Relaxed surfaces of Cu2SnTe3 (Imm2)

Miller indices refer to the conventional cell with roughly a = 4.3 Å, b = 12.8 Å, c = 6.0 Å. A slab's termination, or an adsorbate's site, needn't be the most stable one. Unless it was free, the lattice is the bulk crystal's, which may come from another functional.

A (101) slab (8 Cu, 4 Sn and 12 Te atoms), relaxed in r2SCAN+rVV10 with the first 12 atoms held:
24
Lattice="7.4526 0 0 -3.7392 6.4466 0 0 0 25.8309" pbc="T T F"
Cu 4.954 0.065 10.664
Cu -2.43 4.318 10.664
Sn 1.196 2.077 10.759
Te 2.579 4.478 11.44
Te 6.019 2.171 11.643
Te -1.141 6.296 11.643
Cu 2.572 0.063 14.188
Cu -1.236 2.257 14.188
Sn 2.459 4.269 14.283
Te 0.128 0.223 14.964
Te 3.86 2.041 15.167
Te -0.171 4.363 15.167
Sn 3.683 6.394 6.581
Cu 3.778 2.195 7.84
Cu 0.003 4.37 7.84
Te 1.281 2.225 7.929
Te 4.991 0.048 8.108
Te -2.462 4.341 8.108
Cu 3.741 2.205 17.726
Cu 0.03 4.342 17.726
Sn 0.032 0.056 17.838
Te 4.816 0.056 18.617
Te -2.368 4.194 18.617
Te 1.355 2.352 18.656

A (010) slab (4 Cu, 2 Sn and 6 Te atoms), relaxed in r2SCAN+rVV10:
12
Lattice="4.338 0 0 0 6.044 0 0 0 25.3908" pbc="T T F"
Te 0 1.623 7.042
Cu 2.169 2.66 7.768
Sn 0 0.279 9.435
Te 2.169 4.472 9.498
Cu 2.169 3.115 11.68
Te 0 1.773 11.786
Te 2.169 4.795 13.605
Cu 0 0.093 13.711
Te 0 1.45 15.893
Sn 2.169 3.301 15.956
Cu 0 5.682 17.623
Te 2.169 4.645 18.349

A (011) slab (6 Cu, 3 Sn and 9 Te atoms), relaxed in r2SCAN+rVV10 with the first 8 atoms held:
18
Lattice="4.338 0 0 2.169 7.1299 0 0 0 30.4285" pbc="T T F"
Cu 4.338 6.421 12.34
Te 2.169 1.845 12.614
Sn 4.338 2.631 14.293
Te 4.338 5.38 14.679
Cu 2.169 5.833 15.952
Te 4.338 1.166 16.652
Cu 2.169 1.853 17.814
Te 2.169 4.407 18.088
Te 4.338 6.377 7.318
Sn 4.338 0.109 8.845
Te 4.338 2.846 9.165
Cu 2.169 3.259 10.448
Te 2.169 5.719 11.207
Sn 4.338 4.974 19.954
Te 2.169 0.759 20.13
Cu 4.338 1.651 21.156
Cu 2.169 2.641 21.94
Te 4.338 3.728 22.688

A (031) slab (8 Cu, 4 Sn and 12 Te atoms), relaxed in r2SCAN+rVV10 with the first 12 atoms held:
24
Lattice="4.338 0 0 2.169 11.1308 0 0 0 25.875" pbc="T T F"
Te 4.338 9.754 10.647
Te 4.338 2.717 10.706
Te 2.169 6.225 10.989
Cu 2.169 3.737 11.591
Sn 4.338 0.133 11.722
Cu 4.338 7.395 11.664
Te 2.169 3.546 14.153
Te 4.338 7.64 14.213
Te 4.338 0.017 14.496
Cu 2.169 8.659 15.098
Cu 2.169 1.187 15.171
Sn 4.338 5.056 15.228
Te 4.338 4.877 7.167
Te 2.169 8.976 7.212
Te 2.169 1.352 7.479
Cu 4.338 10.043 8.079
Cu 4.338 2.466 8.167
Sn 2.169 6.391 8.2
Te 2.169 1.222 17.746
Te 2.169 8.668 17.672
Cu 4.338 2.41 17.996
Te 4.338 4.917 18.035
Cu 2.169 6.195 18
Sn 4.338 9.857 19.226

A (100) slab (10 Cu, 5 Sn and 15 Te atoms), relaxed in r2SCAN+rVV10:
30
Lattice="6.044 0 0 0 12.9157 0 0 0 22.956" pbc="T T F"
Sn 5.818 0 6.765
Te 1.446 6.458 7.027
Te 1.633 2.13 7.16
Te 1.633 10.785 7.16
Cu 0.482 4.256 7.745
Cu 0.482 8.659 7.745
Sn 3.079 6.458 9.241
Te 4.357 0 9.317
Cu 2.957 2.131 9.313
Cu 2.957 10.784 9.313
Te 4.609 4.093 9.351
Te 4.609 8.822 9.351
Sn 0.119 0 11.478
Te 1.624 2.347 11.478
Cu 5.983 4.262 11.478
Te 1.277 6.458 11.478
Cu 5.983 8.654 11.478
Te 1.624 10.569 11.478
Te 4.357 0 13.639
Cu 2.957 2.131 13.643
Te 4.609 4.093 13.605
Te 4.609 8.822 13.605
Cu 2.957 10.784 13.643
Sn 3.079 6.458 13.715
Cu 0.482 4.256 15.211
Cu 0.482 8.659 15.211
Te 1.633 2.13 15.796
Te 1.633 10.785 15.796
Te 1.446 6.458 15.93
Sn 5.818 0 16.191

A (112) slab (10 Cu, 5 Sn and 15 Te atoms), relaxed in r2SCAN+rVV10 with the first 10 atoms held:
30
Lattice="7.4526 0 0 -2.4767 9.3297 0 0 0 25.9563" pbc="T T F"
Cu -1.167 8.69 11.352
Te 2.598 1.561 11.511
Te 3.842 9.131 12.01
Sn 2.459 6.651 12.286
Cu -1.236 4.752 12.959
Te -0.171 7.072 13.069
Cu 2.572 2.721 13.787
Te 3.86 4.922 13.946
Te 0.128 3.162 14.445
Sn 6.198 0.682 14.721
Sn 4.974 9.213 6.892
Te 1.39 2.385 7.141
Te 4.914 0.538 8.073
Cu 1.299 7.796 8.74
Te -1.191 7.694 9.017
Cu 5.048 5.605 9.54
Te 2.539 5.762 9.572
Sn 1.19 3.192 9.722
Cu 4.929 1.317 10.474
Te 6.044 3.635 10.672
Te 3.504 0.982 15.375
Cu -0.069 7.96 15.505
Cu 3.575 5.835 16.328
Te 4.948 8.106 16.34
Sn -0.078 4.112 17.149
Cu 1.604 0.509 17.164
Te 1.257 6.524 17.179
Cu 3.302 2.401 17.433
Te 4.754 4.35 18.023
Te 1.216 2.312 18.844
